Relaxed structures: P63/mmc Ti3Al(0001) on Fm-3m NaBr(100)

3 cells of Ti3Al(0001) on 5 of NaBr(100), with [11-20] along [001]; the film is strained by +2.6% and −1.3% in the plane and −0.3% along its normal. The learned potential PET-MAD placed the film on the substrate, for up to three pairs of terminations. DFT then relaxed up to 6 Å on each side of the interface, with the rest of the substrate held and the rest of the film rigid, and the same atoms of each slab alone.

The interface (15 Al, 35 Br, 35 Na and 45 Ti atoms), relaxed in r2SCAN+rVV10:
130
Lattice="4.165 4.165 0 -12.4949 8.3299 0 0 0 44.8" pbc="T T F"
Br -2.081 2.077 7.299
Br -6.246 6.242 7.299
Br -2.081 6.242 7.299
Br -10.411 10.407 7.299
Br -6.246 10.407 7.299
Na -4.162 4.162 7.428
Na 0.003 4.162 7.428
Na -8.327 8.327 7.428
Na -4.162 8.327 7.428
Na -8.327 12.492 7.428
Na -2.074 2.085 10.289
Br -4.165 4.162 10.327
Br 0 4.162 10.327
Na -6.239 6.25 10.289
Na -2.074 6.25 10.289
Br -8.33 8.327 10.327
Br -4.165 8.327 10.327
Na -10.404 10.415 10.289
Na -6.239 10.415 10.289
Br -8.33 12.492 10.327
Na 0 0 13.259
Br -2.083 2.082 13.259
Br 2.083 2.082 13.259
Na -4.165 4.165 13.259
Na 0 4.165 13.259
Br -6.247 6.247 13.259
Br -2.082 6.247 13.259
Na -8.33 8.33 13.259
Na -4.165 8.33 13.259
Br -6.247 10.412 13.259
Br 0 0 16.204
Na -2.083 2.082 16.204
Na 2.083 2.082 16.204
Br -4.165 4.165 16.204
Br 0 4.165 16.204
Na -6.247 6.247 16.204
Na -2.082 6.247 16.204
Br -8.33 8.33 16.204
Br -4.165 8.33 16.204
Na -6.247 10.412 16.204
Na 0 0 19.149
Br -2.083 2.082 19.149
Br 2.083 2.082 19.149
Na -4.165 4.165 19.149
Na 0 4.165 19.149
Br -6.247 6.247 19.149
Br -2.082 6.247 19.149
Na -8.33 8.33 19.149
Na -4.165 8.33 19.149
Br -6.247 10.412 19.149
Br -0.045 0.045 22.044
Na -2.071 2.07 22.044
Na -6.243 6.241 22.045
Br -8.267 8.267 22.036
Na -10.38 10.379 21.989
Na -6.26 10.425 21.979
Br -0.035 4.198 22.201
Na -2.072 6.233 22.177
Br -4.103 8.266 22.188
Br -4.157 4.153 22.316
Br 2.081 2.086 24.723
Br -6.173 10.34 24.7
Na -8.435 8.438 25.143
Na -8.147 12.314 25.142
Br -2.063 6.22 25.185
Na 0.127 4.039 25.318
Na -4.228 8.392 25.303
Na -4.154 4.145 25.374
Br -1.884 1.887 26.113
Br -6.387 6.389 26.113
Ti -2.086 6.255 28.06
Al 1.368 2.8 28.294
Ti -1.381 3.462 28.347
Ti 0.708 5.549 28.346
Al -5.532 9.7 28.254
Ti -0.669 0.671 28.384
Al -4.157 4.158 28.393
Ti -6.93 4.721 28.359
Ti -4.719 6.934 28.36
Ti -7.652 7.656 28.425
Ti -10.325 8.325 28.366
Ti -8.322 10.33 28.367
Ti -8.155 5.979 30.544
Ti -5.977 8.157 30.544
Ti 0.946 1.216 30.57
Al -1.858 1.862 30.584
Ti 2.95 3.223 30.571
Ti 0.219 3.951 30.597
Ti -2.596 4.651 30.571
Ti -5.37 5.372 30.561
Ti -0.483 6.762 30.572
Al -3.21 7.379 30.592
Al -8.791 8.795 30.618
Ti -6.727 10.895 30.552
Ti -0.671 0.672 32.886
Al 1.392 2.772 32.886
Ti -1.387 3.406 32.887
Al -4.161 4.16 32.886
Ti -6.94 4.794 32.887
Ti 0.77 5.553 32.887
Ti -2.059 6.226 32.886
Ti -4.783 6.942 32.887
Ti -7.613 7.614 32.886
Ti -10.336 8.33 32.887
Al -5.549 9.714 32.886
Ti -8.329 10.348 32.887
Ti 0.937 1.21 35.217
Al -1.84 1.845 35.161
Ti 2.957 3.231 35.217
Ti 0.214 3.958 35.227
Ti -2.597 4.619 35.217
Ti -5.339 5.346 35.227
Ti -8.15 6.008 35.217
Ti -0.451 6.763 35.217
Al -3.229 7.398 35.161
Ti -6.005 8.151 35.217
Al -8.782 8.787 35.161
Ti -6.727 10.899 35.227
Ti -0.727 0.722 37.43
Ti -1.406 3.333 37.435
Ti -6.959 4.721 37.435
Ti 0.824 5.565 37.431
Ti -2.115 6.275 37.43
Ti -4.729 6.953 37.431
Ti -7.668 7.664 37.43
Ti -10.283 8.341 37.431
Ti -8.348 10.274 37.435
Al 1.399 2.761 37.535
Al -4.154 4.15 37.535
Al -5.543 9.703 37.535

The strained slab of P63/mmc Ti3Al(0001) alone (15 Al and 45 Ti atoms), relaxed in r2SCAN+rVV10:
60
Lattice="4.165 4.165 0 -12.4949 8.3299 0 0 0 22.4" pbc="T T F"
Al 1.419 2.751 6.56
Al -4.134 4.139 6.559
Al -5.522 9.693 6.56
Ti -0.653 0.661 6.697
Ti -1.379 3.351 6.658
Ti -6.933 4.74 6.658
Ti 0.819 5.551 6.659
Ti -2.042 6.214 6.697
Ti -4.734 6.939 6.659
Ti -7.595 7.602 6.697
Ti -10.287 8.327 6.659
Ti -8.321 10.293 6.658
Ti 0.961 1.203 8.865
Al -1.822 1.829 8.919
Ti 2.967 3.21 8.865
Ti 0.221 3.949 8.858
Ti -2.587 4.599 8.865
Ti -5.332 5.338 8.858
Ti -8.14 5.987 8.865
Ti -0.427 6.756 8.865
Al -3.21 7.382 8.919
Ti -5.981 8.144 8.865
Al -8.763 8.77 8.919
Ti -6.721 10.891 8.858
Ti -0.651 0.655 11.198
Al 1.413 2.755 11.198
Ti -1.366 3.389 11.2
Al -4.141 4.143 11.198
Ti -6.92 4.777 11.2
Ti 0.791 5.536 11.199
Ti -2.039 6.209 11.198
Ti -4.763 6.925 11.199
Ti -7.592 7.597 11.198
Ti -10.316 8.313 11.199
Al -5.529 9.696 11.198
Ti -8.308 10.33 11.2
Ti 0.958 1.192 13.529
Al -1.82 1.828 13.473
Ti 2.977 3.214 13.53
Ti 0.235 3.94 13.539
Ti -2.576 4.602 13.53
Ti -5.319 5.329 13.539
Ti -8.129 5.99 13.53
Ti -0.431 6.746 13.529
Al -3.208 7.381 13.473
Ti -5.984 8.134 13.529
Al -8.761 8.77 13.473
Ti -6.707 10.882 13.539
Ti -0.706 0.705 15.743
Ti -1.385 3.315 15.748
Ti -6.939 4.704 15.748
Ti 0.845 5.547 15.744
Ti -2.094 6.258 15.743
Ti -4.709 6.936 15.744
Ti -7.647 7.646 15.743
Ti -10.262 8.324 15.744
Ti -8.327 10.257 15.748
Al 1.42 2.744 15.848
Al -4.134 4.132 15.848
Al -5.522 9.686 15.848
